Relaxed point defects in MgZnSe6Al2Te2Ga2 (P-3m1)

Each is one defect in a periodic cell, named by the atoms that it adds and removes. Nearby atoms may have rearranged, and its site needn't be the most stable one. Unless it was free, the lattice is the bulk crystal's, which may come from another functional.

Al in place of one Te atom (Al15Ga14Mg7Se42Te13Zn7, charge -1), loosely relaxed in r2SCAN+rVV10:
98
Lattice="1.9808 10.2925 0 9.904 3.4308 0 3.9616 0 -26.1692" pbc="T T T"
Mg 5.944 3.433 -26.165
Mg 9.902 3.43 -26.155
Mg 7.922 6.863 -26.151
Mg 11.881 6.863 -26.165
Mg 5.942 10.29 -26.165
Mg 9.904 10.293 -26.155
Mg 13.865 10.293 -26.156
Se 7.921 2.286 -24.756
Se 5.942 5.716 -24.756
Se 9.907 5.716 -24.755
Se 13.867 5.717 -24.776
Se 11.888 9.146 -24.757
Se 7.924 9.153 -24.754
Se 13.868 12.582 -24.757
Al 3.951 2.286 -22.485
Al 7.912 2.287 -22.46
Al 5.934 5.714 -22.46
Al 9.899 5.72 -22.459
Al 7.913 9.15 -22.458
Al 11.878 9.146 -22.461
Al 13.86 12.58 -22.461
Se 5.924 1.147 -21.456
Se 7.919 4.57 -21.466
Se 11.891 4.575 -21.456
Se 5.939 7.999 -21.465
Se 9.901 8.001 -21.464
Se 13.861 7.986 -21.458
Se 11.881 11.431 -21.468
Te 7.978 2.336 -18.035
Te 9.868 5.68 -18.025
Te 5.93 5.781 -18.029
Te 7.996 9.14 -18.041
Te 11.861 9.178 -18.043
Te 13.881 12.535 -18.036
Al 3.958 2.3 -17.27
Ga 11.875 4.536 -16.792
Ga 3.958 4.62 -16.789
Ga 9.951 7.953 -16.756
Ga 6.003 8.057 -16.751
Ga 7.966 11.44 -16.829
Ga 7.868 4.591 -16.741
Ga 11.9 11.44 -16.735
Se 11.793 4.518 -14.406
Se 7.898 4.585 -14.407
Se 3.951 4.691 -14.403
Se 5.95 8.019 -14.418
Se 9.899 7.995 -14.423
Se 7.999 11.406 -14.436
Se 11.88 11.438 -14.407
Zn 5.914 3.422 -13.21
Zn 11.901 6.855 -13.223
Zn 5.951 10.315 -13.233
Zn 9.892 3.423 -13.069
Zn 7.923 6.862 -13.098
Zn 9.907 10.291 -13.101
Zn 3.961 6.873 -13.042
Se 3.963 2.28 -11.852
Se 7.921 2.294 -11.778
Se 5.955 5.703 -11.766
Se 9.913 5.725 -11.774
Se 3.984 9.141 -11.77
Se 7.917 9.146 -11.785
Se 11.87 9.134 -11.773
Ga 3.949 2.279 -9.534
Ga 7.922 2.293 -9.466
Ga 5.939 5.72 -9.456
Ga 9.878 5.718 -9.463
Ga 3.952 9.121 -9.46
Ga 7.913 9.134 -9.475
Ga 11.857 9.146 -9.463
Te 1.988 1.134 -8.2
Te 3.951 4.545 -8.194
Te 7.907 11.431 -8.199
Te 11.875 11.422 -8.151
Te 7.917 4.563 -8.144
Te 5.944 7.995 -8.147
Te 9.894 7.996 -8.149
Se 3.967 2.293 -4.697
Se 1.987 5.723 -4.695
Se 5.945 5.723 -4.695
Se 9.909 5.722 -4.695
Se 3.966 9.155 -4.695
Se 7.926 9.157 -4.694
Se 9.906 12.582 -4.694
Al 1.991 1.146 -3.689
Al 3.97 4.574 -3.687
Al 7.93 4.575 -3.691
Al 5.95 8.007 -3.688
Al 9.912 8.007 -3.691
Al 7.929 11.438 -3.684
Al 11.893 11.437 -3.688
Se 1.98 1.144 -1.397
Se 3.961 4.578 -1.394
Se 7.919 4.574 -1.398
Se 1.979 8.003 -1.395
Se 5.937 8.008 -1.395
Se 9.901 8.008 -1.399
Se 7.921 11.437 -1.392

Al in place of one Te atom (Al15Ga14Mg7Se42Te13Zn7, charge -3), loosely relaxed in r2SCAN+rVV10:
98
Lattice="1.9808 10.2925 0 9.904 3.4308 0 3.9616 0 -26.1692" pbc="T T T"
Mg 9.86 3.443 -26.051
Mg 7.892 6.859 -26.095
Mg 9.864 10.272 -26.055
Mg 13.852 10.3 -26.05
Mg 3.935 0.128 -25.788
Mg 5.802 3.373 -25.788
Mg 11.961 6.797 -25.784
Se 7.917 2.275 -24.673
Se 9.845 5.708 -24.666
Se 5.925 5.753 -24.67
Se 7.914 9.118 -24.674
Se 11.849 9.178 -24.672
Se 13.82 12.57 -24.668
Se 13.843 5.723 -24.149
Al 7.924 2.281 -22.37
Al 9.827 5.651 -22.363
Al 5.884 5.807 -22.367
Al 7.983 9.123 -22.372
Al 11.843 9.195 -22.368
Al 13.82 12.573 -22.365
Al 3.949 2.303 -21.493
Se 7.816 4.572 -21.409
Se 9.917 7.93 -21.406
Se 5.957 8.073 -21.403
Se 11.859 11.456 -21.391
Se 11.637 4.44 -21.304
Se 13.824 8.289 -21.314
Se 8.139 11.295 -21.321
Al 3.985 2.325 -18.662
Te 8.024 2.352 -18.071
Te 9.895 5.737 -18.068
Te 5.97 5.779 -18.075
Te 7.979 9.183 -18.081
Te 11.857 9.227 -18.061
Te 13.871 12.528 -18.059
Ga 5.699 1.371 -17.147
Ga 3.956 4.273 -17.139
Ga 12.226 4.738 -17.148
Ga 7.929 4.613 -16.833
Ga 6.007 8.047 -16.844
Ga 9.935 8.011 -16.84
Ga 11.909 11.46 -16.747
Se 11.85 4.532 -14.748
Se 3.961 4.672 -14.732
Se 8.029 11.451 -14.748
Se 7.94 4.586 -14.48
Se 5.968 8.044 -14.49
Se 9.93 8.01 -14.487
Se 11.907 11.453 -14.406
Zn 5.843 3.414 -13.691
Zn 12.016 6.78 -13.707
Zn 6.003 10.452 -13.736
Zn 7.945 6.865 -13.176
Zn 3.983 6.942 -13.056
Zn 9.869 3.383 -13.021
Zn 10.015 10.249 -13.045
Se 3.99 2.281 -12.061
Se 7.869 2.258 -11.857
Se 5.948 5.688 -11.914
Se 9.963 5.708 -11.908
Se 11.968 9.076 -11.862
Se 7.942 9.171 -11.914
Se 4.021 9.219 -11.847
Ga 3.951 2.275 -9.746
Ga 7.92 2.258 -9.555
Ga 5.928 5.718 -9.607
Ga 9.895 5.692 -9.603
Ga 3.934 9.14 -9.551
Ga 7.936 9.136 -9.611
Ga 11.891 9.153 -9.561
Te 2.01 1.155 -8.3
Te 3.975 4.519 -8.309
Te 7.92 4.562 -8.274
Te 5.952 7.987 -8.274
Te 9.906 7.98 -8.276
Te 7.883 11.42 -8.306
Te 11.884 11.416 -8.207
Se 3.911 2.278 -4.573
Se 1.939 5.716 -4.557
Se 5.923 5.707 -4.561
Se 7.916 9.135 -4.57
Se 3.938 9.165 -4.561
Se 9.877 12.603 -4.571
Se 9.876 5.718 -4.546
Al 7.897 11.433 -3.585
Al 1.946 1.145 -3.504
Al 3.937 4.566 -3.544
Al 7.907 4.58 -3.504
Al 5.921 8 -3.547
Al 9.884 7.989 -3.502
Al 11.86 11.437 -3.545
Se 3.872 4.54 -1.269
Se 5.964 7.968 -1.271
Se 1.947 8.072 -1.27
Se 7.888 11.434 -1.304
Se 1.915 1.163 -1.213
Se 7.922 4.595 -1.212
Se 9.87 7.97 -1.211

Al in place of one Te atom (Al15Ga14Mg7Se42Te13Zn7, charge -2, atomic moments summing to 0.6 μB), relaxed in r2SCAN+rVV10:
98
Lattice="1.9808 10.2925 0 9.904 3.4308 0 3.9616 0 -26.1692" pbc="T T T"
Mg 9.871 3.443 -26.079
Mg 7.898 6.864 -26.116
Mg 9.872 10.284 -26.081
Mg 13.853 10.299 -26.08
Mg 3.94 0.091 -25.885
Mg 5.845 3.394 -25.886
Mg 11.933 6.822 -25.885
Se 7.923 2.284 -24.695
Se 5.93 5.748 -24.698
Se 9.854 5.715 -24.696
Se 7.917 9.125 -24.699
Se 11.853 9.176 -24.699
Se 13.831 12.569 -24.697
Se 13.849 5.726 -24.276
Al 7.928 2.283 -22.398
Al 9.842 5.672 -22.4
Al 5.897 5.788 -22.402
Al 7.963 9.129 -22.403
Al 11.848 9.191 -22.404
Al 13.825 12.577 -22.401
Al 3.945 2.299 -21.763
Se 6.113 1.033 -21.357
Se 7.844 4.576 -21.426
Se 9.913 7.951 -21.429
Se 5.947 8.055 -21.422
Se 13.829 8.229 -21.36
Se 11.869 11.453 -21.408
Se 11.687 4.47 -21.348
Al 4.044 2.307 -18.745
Te 7.932 9.114 -18.067
Te 8.003 2.304 -18.043
Te 5.909 5.655 -18.03
Te 9.935 5.754 -18.039
Te 11.907 9.264 -18.039
Te 13.927 12.677 -18.028
Ga 5.649 1.311 -17.094
Ga 3.828 4.183 -17.011
Ga 12.253 4.895 -16.982
Ga 7.95 4.58 -16.794
Ga 5.947 7.976 -16.807
Ga 9.933 8.066 -16.811
Ga 11.953 11.526 -16.716
Se 3.934 4.634 -14.659
Se 8.016 11.42 -14.703
Se 11.87 4.563 -14.649
Se 5.948 8.02 -14.458
Se 9.925 8.012 -14.464
Se 7.935 4.579 -14.449
Se 11.917 11.47 -14.379
Zn 5.838 3.387 -13.656
Zn 6.014 10.43 -13.647
Zn 11.992 6.793 -13.545
Zn 7.929 6.862 -13.139
Zn 3.978 6.982 -12.974
Zn 9.999 10.232 -13.039
Zn 9.811 3.359 -12.921
Se 4 2.278 -11.993
Se 5.938 5.692 -11.883
Se 9.942 5.7 -11.877
Se 7.936 9.156 -11.881
Se 7.84 2.237 -11.823
Se 11.955 9.095 -11.835
Se 4.005 9.235 -11.81
Ga 3.971 2.27 -9.685
Ga 5.92 5.719 -9.573
Ga 9.9 5.689 -9.566
Ga 7.934 9.139 -9.572
Ga 7.917 2.255 -9.515
Ga 3.941 9.146 -9.507
Ga 11.893 9.147 -9.527
Te 2.01 1.159 -8.264
Te 3.972 4.521 -8.273
Te 7.912 4.563 -8.254
Te 9.908 7.977 -8.253
Te 7.891 11.417 -8.256
Te 5.953 7.993 -8.244
Te 11.885 11.416 -8.186
Se 3.923 2.282 -4.606
Se 1.947 5.717 -4.602
Se 5.932 5.711 -4.602
Se 9.884 5.722 -4.588
Se 7.92 9.141 -4.606
Se 3.945 9.167 -4.601
Se 9.883 12.604 -4.606
Al 3.943 4.572 -3.587
Al 5.928 8.003 -3.588
Al 7.905 11.436 -3.61
Al 11.867 11.438 -3.589
Al 1.955 1.147 -3.546
Al 7.915 4.582 -3.546
Al 9.891 7.995 -3.545
Se 1.926 1.163 -1.254
Se 3.897 4.553 -1.308
Se 7.925 4.595 -1.253
Se 5.954 7.987 -1.309
Se 9.878 7.976 -1.253
Se 1.952 8.054 -1.31
Se 7.894 11.439 -1.328

Al in place of one Zn atom (Al15Ga14Mg7Se42Te14Zn6, charge +1), relaxed in r2SCAN+rVV10:
98
Lattice="1.9808 10.2925 0 9.904 3.4308 0 3.9616 0 -26.1692" pbc="T T T"
Se 7.925 2.287 -24.769
Se 5.945 5.716 -24.769
Se 9.905 5.717 -24.769
Se 13.867 5.717 -24.771
Se 7.925 9.148 -24.771
Se 11.887 9.147 -24.769
Se 13.867 12.578 -24.772
Al 3.954 2.288 -22.486
Al 7.916 2.287 -22.484
Al 5.935 5.716 -22.483
Al 9.896 5.716 -22.484
Al 7.916 9.148 -22.486
Al 11.877 9.147 -22.484
Al 13.857 12.578 -22.487
Se 5.938 1.139 -21.468
Se 7.919 4.569 -21.464
Se 11.882 4.568 -21.468
Se 5.939 8.001 -21.468
Se 9.9 8 -21.466
Se 13.862 8 -21.464
Se 11.881 11.431 -21.466
Te 3.972 2.303 -18.032
Te 7.911 2.286 -17.989
Te 5.943 5.746 -17.986
Te 9.923 5.716 -17.987
Te 7.93 9.155 -18.034
Te 11.892 9.157 -18.007
Te 13.865 12.588 -18.028
Ga 3.971 4.574 -16.719
Ga 7.933 4.577 -16.727
Ga 11.931 4.563 -16.734
Ga 5.952 8.044 -16.734
Ga 9.912 8.012 -16.725
Ga 7.906 11.421 -16.731
Ga 11.898 11.44 -16.721
Se 11.926 4.548 -14.386
Se 3.966 4.564 -14.388
Se 7.914 4.568 -14.401
Se 9.885 8.002 -14.392
Se 5.943 8.057 -14.384
Se 7.88 11.404 -14.381
Se 11.888 11.442 -14.39
Zn 5.955 3.43 -13.062
Zn 9.87 3.43 -13.091
Zn 3.961 6.839 -13.102
Zn 7.95 6.814 -13.084
Zn 11.875 6.887 -13.098
Al 5.941 10.282 -13.09
Zn 9.927 10.275 -13.076
Se 3.969 2.225 -11.792
Se 7.925 2.264 -11.778
Se 5.949 5.715 -11.784
Se 9.931 5.707 -11.781
Se 11.9 9.141 -11.777
Se 4.006 9.17 -11.794
Se 7.883 9.157 -11.79
Ga 5.937 5.719 -9.453
Ga 11.881 9.144 -9.451
Ga 3.959 2.251 -9.442
Ga 7.912 2.279 -9.447
Ga 9.899 5.712 -9.448
Ga 3.977 9.168 -9.444
Ga 7.886 9.16 -9.441
Te 3.962 4.545 -8.185
Te 7.92 4.565 -8.166
Te 9.89 8.006 -8.186
Te 11.901 11.432 -8.182
Te 1.982 1.141 -8.141
Te 5.934 7.993 -8.145
Te 7.925 11.423 -8.139
Se 3.966 2.291 -4.706
Se 1.986 5.722 -4.71
Se 5.945 5.722 -4.706
Se 9.908 5.723 -4.705
Se 3.966 9.154 -4.702
Se 7.927 9.154 -4.704
Se 9.908 12.583 -4.706
Al 1.989 1.145 -3.684
Al 3.969 4.574 -3.687
Al 7.93 4.575 -3.687
Al 5.951 8.005 -3.685
Al 9.913 8.007 -3.687
Al 7.931 11.437 -3.685
Al 11.892 11.434 -3.688
Se 1.979 1.144 -1.399
Se 3.959 4.575 -1.402
Se 7.921 4.575 -1.402
Se 1.979 8.005 -1.402
Se 5.941 8.006 -1.4
Se 9.902 8.006 -1.402
Se 7.922 11.436 -1.399
Mg -0.001 -0.001 -0.002
Mg 1.981 3.431 -0.001
Mg 5.942 3.431 -0.001
Mg 3.961 6.861 -0.001
Mg 7.923 6.861 -0.001
Mg 5.943 10.292 0.001
Mg 9.905 10.291 0

Mg in place of one Al atom (Al31Ga32Mg17Se96Te32Zn16, charge -1), relaxed in r2SCAN+rVV10:
224
Lattice="15.8464 0 0 7.9232 13.7234 0 0 0 26.1692" pbc="T T T"
Mg 3.949 0.009 0.014
Mg 7.922 0.004 0.006
Mg 11.897 0.007 0.014
Mg 15.846 0.066 0.041
Mg 5.928 3.43 0.01
Mg 9.917 3.428 0.01
Mg 13.921 3.399 0.041
Mg 17.77 3.401 0.04
Mg 15.845 6.848 0.014
Mg 7.923 6.862 0.008
Mg 11.893 6.851 0.01
Mg 19.798 6.853 0.01
Mg 9.899 10.307 0.01
Mg 13.862 10.292 0.006
Mg 17.829 10.292 0.006
Mg 21.793 10.307 0.01
Se 3.964 2.287 1.411
Se 7.922 2.292 1.389
Se 11.881 2.285 1.411
Se 15.846 2.289 1.386
Se 5.942 5.72 1.397
Se 9.902 5.718 1.397
Se 13.865 5.722 1.411
Se 17.825 5.723 1.411
Se 7.923 9.149 1.397
Se 11.88 9.147 1.389
Se 19.811 9.147 1.389
Se 15.845 9.152 1.399
Se 9.907 12.58 1.411
Se 13.866 12.579 1.4
Se 17.824 12.579 1.4
Se 21.784 12.579 1.411
Al 3.963 2.247 3.708
Al 11.881 2.245 3.708
Al 7.923 2.277 3.68
Al 5.928 5.712 3.689
Al 9.918 5.712 3.689
Al 13.902 5.744 3.708
Al 17.788 5.746 3.708
Al 7.923 9.168 3.689
Al 11.895 9.158 3.68
Al 15.845 9.16 3.691
Al 19.797 9.158 3.679
Al 9.944 12.602 3.708
Al 13.873 12.578 3.691
Al 17.818 12.577 3.691
Al 21.749 12.602 3.708
Mg 15.846 2.29 3.83
Se 5.974 1.137 4.7
Se 9.871 1.135 4.701
Se 3.952 4.574 4.686
Se 7.924 4.572 4.688
Se 11.894 4.571 4.686
Se 5.938 8.01 4.688
Se 9.908 8.011 4.688
Se 13.858 8.041 4.7
Se 17.834 8.042 4.701
Se 7.923 11.449 4.687
Se 11.911 11.416 4.701
Se 15.846 11.438 4.706
Se 19.782 11.416 4.701
Se 2.139 1.055 4.793
Se 13.708 1.056 4.792
Se 15.846 4.76 4.795
Te 3.969 2.293 8.163
Te 7.924 2.286 8.165
Te 11.881 2.294 8.164
Te 15.848 2.29 8.158
Te 5.942 5.718 8.163
Te 9.909 5.719 8.163
Te 13.862 5.722 8.163
Te 17.835 5.721 8.163
Te 7.928 9.153 8.164
Te 11.889 9.152 8.165
Te 15.85 9.152 8.16
Te 19.808 9.151 8.165
Te 9.906 12.576 8.163
Te 13.87 12.58 8.16
Te 17.828 12.581 8.16
Te 21.792 12.575 8.163
Ga 1.985 1.143 9.445
Ga 13.863 1.142 9.445
Ga 7.925 4.576 9.45
Ga 15.848 4.579 9.445
Ga 5.945 8.006 9.45
Ga 15.848 11.436 9.449
Ga 5.942 1.142 9.452
Ga 9.905 1.143 9.453
Ga 3.962 4.575 9.457
Ga 11.887 4.575 9.457
Ga 9.906 8.005 9.45
Ga 13.87 8.006 9.451
Ga 17.827 8.005 9.452
Ga 7.925 11.438 9.456
Ga 11.888 11.438 9.452
Ga 19.808 11.438 9.452
Se 1.981 1.146 11.772
Se 5.945 1.144 11.778
Se 9.904 1.144 11.778
Se 13.868 1.146 11.772
Se 3.964 4.577 11.782
Se 7.924 4.576 11.776
Se 11.885 4.577 11.782
Se 15.848 4.575 11.772
Se 5.943 8.007 11.776
Se 9.906 8.007 11.776
Se 13.868 8.009 11.777
Se 17.828 8.008 11.777
Se 7.925 11.437 11.781
Se 11.888 11.438 11.777
Se 15.847 11.438 11.775
Se 19.808 11.437 11.778
Zn 0 0.001 13.082
Zn 3.961 0.001 13.081
Zn 11.886 0 13.081
Zn 1.98 3.43 13.082
Zn 5.943 3.43 13.083
Zn 9.904 3.43 13.083
Zn 13.867 3.43 13.082
Zn 3.961 6.862 13.083
Zn 7.923 6.861 13.082
Zn 11.885 6.862 13.083
Zn 15.846 6.86 13.081
Zn 5.942 10.292 13.083
Zn 9.905 10.292 13.083
Zn 13.867 10.293 13.083
Zn 17.826 10.292 13.083
Zn 15.846 13.722 13.083
Se 3.96 2.284 14.395
Se 7.922 2.285 14.396
Se 11.885 2.283 14.395
Se 15.845 2.285 14.395
Se 5.942 5.716 14.396
Se 9.902 5.716 14.396
Se 13.866 5.716 14.395
Se 17.824 5.716 14.395
Se 7.922 9.146 14.396
Se 11.884 9.147 14.396
Se 15.845 9.146 14.395
Se 19.807 9.147 14.396
Se 9.903 12.579 14.394
Se 13.864 12.578 14.395
Se 17.826 12.578 14.395
Se 21.787 12.579 14.395
Ga 3.96 2.287 16.718
Ga 7.922 2.288 16.719
Ga 11.884 2.287 16.718
Ga 15.845 2.288 16.719
Ga 5.941 5.718 16.719
Ga 9.901 5.718 16.719
Ga 13.864 5.719 16.718
Ga 17.824 5.718 16.718
Ga 7.922 9.149 16.719
Ga 11.883 9.149 16.719
Ga 15.845 9.149 16.718
Ga 19.807 9.149 16.719
Ga 9.903 12.58 16.718
Ga 13.864 12.579 16.718
Ga 17.825 12.58 16.718
Ga 21.786 12.579 16.718
Te 1.978 1.142 18.008
Te 5.94 1.142 18.008
Te 9.902 1.142 18.008
Te 13.864 1.143 18.008
Te 3.959 4.573 18.007
Te 7.919 4.574 18.012
Te 11.883 4.573 18.008
Te 15.842 4.574 18.01
Te 5.94 8.004 18.01
Te 9.902 8.004 18.01
Te 13.864 8.004 18.008
Te 17.825 8.004 18.008
Te 7.921 11.436 18.008
Te 11.881 11.435 18.009
Te 15.844 11.435 18.009
Te 19.803 11.436 18.009
Se 3.967 2.294 21.456
Se 7.923 2.287 21.477
Se 11.878 2.293 21.456
Se 15.845 2.287 21.457
Se 5.942 5.718 21.477
Se 9.903 5.717 21.477
Se 13.856 5.72 21.456
Se 17.835 5.72 21.456
Se 7.923 9.149 21.478
Se 11.883 9.149 21.477
Se 15.845 9.149 21.471
Se 19.807 9.148 21.477
Se 9.901 12.571 21.456
Se 13.865 12.579 21.471
Se 17.826 12.579 21.471
Se 21.79 12.571 21.457
Al 1.986 1.14 22.466
Al 5.937 1.146 22.484
Al 9.909 1.145 22.484
Al 13.86 1.14 22.467
Al 3.959 4.573 22.493
Al 7.923 4.576 22.49
Al 11.887 4.573 22.494
Al 15.846 4.581 22.466
Al 5.944 8.004 22.49
Al 9.902 8.004 22.49
Al 13.865 8 22.484
Al 17.825 8 22.485
Al 7.923 11.439 22.494
Al 11.88 11.44 22.485
Al 15.846 11.436 22.486
Al 19.812 11.439 22.485
Se 1.993 1.139 24.743
Se 13.853 1.138 24.744
Se 15.846 4.59 24.743
Se 5.941 1.143 24.768
Se 9.905 1.141 24.768
Se 3.939 4.563 24.778
Se 7.923 4.572 24.775
Se 11.907 4.562 24.778
Se 5.939 8.009 24.774
Se 9.907 8.009 24.774
Se 13.868 8.007 24.768
Se 17.823 8.007 24.769
Se 11.887 11.441 24.769
Se 15.846 11.437 24.771
Se 19.806 11.44 24.77
Se 7.923 11.464 24.778

Zn in place of one Al atom (Al31Ga32Mg16Se96Te32Zn17, charge -1), relaxed in r2SCAN+rVV10:
224
Lattice="15.8464 0 0 7.9232 13.7234 0 0 0 26.1692" pbc="T T T"
Mg 3.947 0.01 0.02
Mg 7.922 0.004 0.01
Mg 11.898 0.008 0.021
Mg 15.845 0.051 0.047
Mg 5.929 3.432 0.016
Mg 9.915 3.43 0.016
Mg 13.907 3.406 0.046
Mg 17.783 3.407 0.046
Mg 15.844 6.846 0.019
Mg 7.922 6.863 0.011
Mg 11.89 6.851 0.016
Mg 19.8 6.853 0.017
Mg 5.948 10.304 0.017
Mg 9.898 10.304 0.017
Mg 13.861 10.292 0.011
Mg 17.828 10.291 0.011
Se 3.969 2.291 1.413
Se 7.92 2.295 1.391
Se 11.875 2.288 1.413
Se 15.845 2.289 1.386
Se 5.947 5.723 1.404
Se 9.896 5.72 1.404
Se 13.859 5.724 1.414
Se 17.83 5.724 1.413
Se 7.923 9.142 1.404
Se 11.877 9.144 1.392
Se 19.814 9.146 1.391
Se 15.843 9.15 1.398
Se 9.905 12.573 1.413
Se 13.865 12.58 1.398
Se 17.824 12.578 1.398
Se 21.785 12.572 1.414
Al 11.906 2.25 3.711
Al 3.938 2.252 3.711
Al 7.923 2.277 3.682
Zn 15.85 2.305 3.718
Al 5.922 5.71 3.695
Al 9.922 5.709 3.694
Al 13.906 5.72 3.711
Al 17.784 5.723 3.711
Al 7.923 9.174 3.695
Al 11.892 9.158 3.683
Al 15.845 9.154 3.691
Al 19.797 9.156 3.683
Al 9.924 12.622 3.711
Al 13.867 12.578 3.691
Al 17.821 12.581 3.692
Al 21.764 12.621 3.712
Se 2.046 1.109 4.746
Se 5.966 1.136 4.697
Se 9.88 1.137 4.701
Se 13.799 1.109 4.744
Se 3.95 4.57 4.693
Se 7.923 4.572 4.684
Se 11.895 4.569 4.693
Se 15.846 4.66 4.748
Se 5.939 8.01 4.685
Se 9.907 8.009 4.685
Se 13.86 8.033 4.697
Se 17.83 8.032 4.701
Se 11.902 11.425 4.699
Se 15.845 11.437 4.702
Se 19.785 11.422 4.698
Se 7.922 11.453 4.692
Te 15.852 2.287 8.147
Te 3.968 2.291 8.158
Te 7.927 2.29 8.159
Te 11.885 2.29 8.159
Te 5.949 5.721 8.158
Te 9.906 5.719 8.159
Te 13.866 5.72 8.16
Te 17.836 5.719 8.161
Te 7.927 9.147 8.158
Te 11.887 9.149 8.16
Te 15.851 9.148 8.161
Te 19.815 9.148 8.159
Te 9.907 12.577 8.159
Te 13.866 12.583 8.161
Te 17.834 12.582 8.163
Te 21.794 12.576 8.162
Ga 1.981 1.145 9.443
Ga 5.943 1.148 9.45
Ga 13.87 1.146 9.442
Ga 7.925 4.576 9.45
Ga 15.848 4.571 9.443
Ga 9.904 8.005 9.449
Ga 13.865 8.004 9.45
Ga 15.847 11.438 9.449
Ga 9.906 1.147 9.45
Ga 3.966 4.575 9.451
Ga 11.886 4.575 9.451
Ga 5.946 8.005 9.45
Ga 17.831 8.004 9.45
Ga 7.926 11.435 9.451
Ga 11.883 11.436 9.45
Ga 19.813 11.434 9.451
Se 1.98 1.146 11.771
Se 5.943 1.146 11.777
Se 9.905 1.146 11.777
Se 13.868 1.146 11.77
Se 3.963 4.577 11.778
Se 7.924 4.577 11.776
Se 11.885 4.577 11.778
Se 15.847 4.575 11.771
Se 5.944 8.007 11.777
Se 9.904 8.007 11.776
Se 13.866 8.006 11.777
Se 17.828 8.006 11.777
Se 7.924 11.438 11.778
Se 11.884 11.438 11.777
Se 15.847 11.438 11.777
Se 19.809 11.438 11.778
Zn 0 0.001 13.08
Zn 3.96 0.001 13.081
Zn 7.923 0 13.082
Zn 11.887 0.001 13.081
Zn 1.98 3.43 13.08
Zn 5.942 3.431 13.083
Zn 9.905 3.431 13.082
Zn 13.867 3.43 13.08
Zn 3.962 6.861 13.083
Zn 7.924 6.861 13.083
Zn 11.885 6.861 13.082
Zn 15.847 6.859 13.081
Zn 5.943 10.293 13.083
Zn 9.904 10.292 13.082
Zn 13.866 10.292 13.082
Zn 17.827 10.292 13.082
Se 3.961 2.285 14.395
Se 7.923 2.285 14.395
Se 11.886 2.285 14.395
Se 15.846 2.285 14.396
Se 5.943 5.716 14.396
Se 9.904 5.716 14.396
Se 13.866 5.714 14.396
Se 17.826 5.715 14.396
Se 7.923 9.146 14.396
Se 11.884 9.146 14.396
Se 15.846 9.145 14.395
Se 19.808 9.146 14.396
Se 9.903 12.578 14.396
Se 13.864 12.578 14.396
Se 17.828 12.578 14.396
Se 21.789 12.578 14.396
Ga 3.96 2.287 16.718
Ga 7.919 2.287 16.719
Ga 11.883 2.287 16.719
Ga 15.843 2.287 16.72
Ga 5.939 5.718 16.719
Ga 9.901 5.718 16.719
Ga 13.863 5.718 16.719
Ga 17.823 5.718 16.719
Ga 7.921 9.15 16.719
Ga 11.882 9.15 16.719
Ga 15.844 9.149 16.718
Ga 19.804 9.15 16.719
Ga 9.902 12.58 16.719
Ga 13.862 12.58 16.719
Ga 17.824 12.58 16.719
Ga 21.785 12.58 16.719
Te 1.977 1.144 18.008
Te 5.938 1.143 18.01
Te 9.899 1.144 18.007
Te 13.861 1.143 18.01
Te 3.956 4.574 18.008
Te 7.918 4.574 18.011
Te 11.88 4.574 18.008
Te 15.842 4.575 18.011
Te 5.938 8.006 18.008
Te 9.899 8.005 18.01
Te 13.861 8.006 18.007
Te 17.822 8.005 18.01
Te 7.919 11.436 18.009
Te 11.88 11.436 18.011
Te 15.841 11.436 18.009
Te 19.803 11.437 18.011
Se 15.845 2.287 21.444
Se 3.968 2.291 21.464
Se 7.922 2.289 21.474
Se 11.877 2.29 21.465
Se 5.942 5.718 21.482
Se 9.903 5.718 21.482
Se 13.858 5.722 21.465
Se 17.833 5.723 21.466
Se 7.922 9.149 21.482
Se 11.883 9.148 21.475
Se 15.845 9.149 21.472
Se 19.808 9.148 21.475
Se 9.904 12.572 21.466
Se 13.865 12.58 21.473
Se 17.826 12.58 21.473
Se 21.787 12.571 21.466
Al 1.98 1.145 22.472
Al 5.941 1.145 22.489
Al 9.904 1.145 22.489
Al 13.866 1.144 22.472
Al 3.958 4.573 22.497
Al 7.923 4.574 22.494
Al 11.888 4.572 22.497
Al 15.846 4.574 22.471
Al 5.942 8.006 22.494
Al 9.904 8.006 22.494
Al 13.864 8.004 22.489
Al 17.828 8.004 22.489
Al 7.923 11.44 22.497
Al 11.883 11.436 22.49
Al 15.846 11.436 22.489
Al 19.809 11.436 22.49
Se 1.99 1.14 24.747
Se 13.855 1.139 24.748
Se 15.846 4.587 24.747
Se 5.94 1.145 24.773
Se 9.905 1.143 24.773
Se 3.937 4.563 24.781
Se 7.923 4.571 24.779
Se 11.907 4.561 24.781
Se 5.938 8.009 24.779
Se 9.908 8.009 24.779
Se 13.866 8.006 24.773
Se 17.824 8.006 24.773
Se 11.884 11.44 24.774
Se 15.845 11.437 24.774
Se 19.807 11.439 24.774
Se 7.924 11.465 24.781
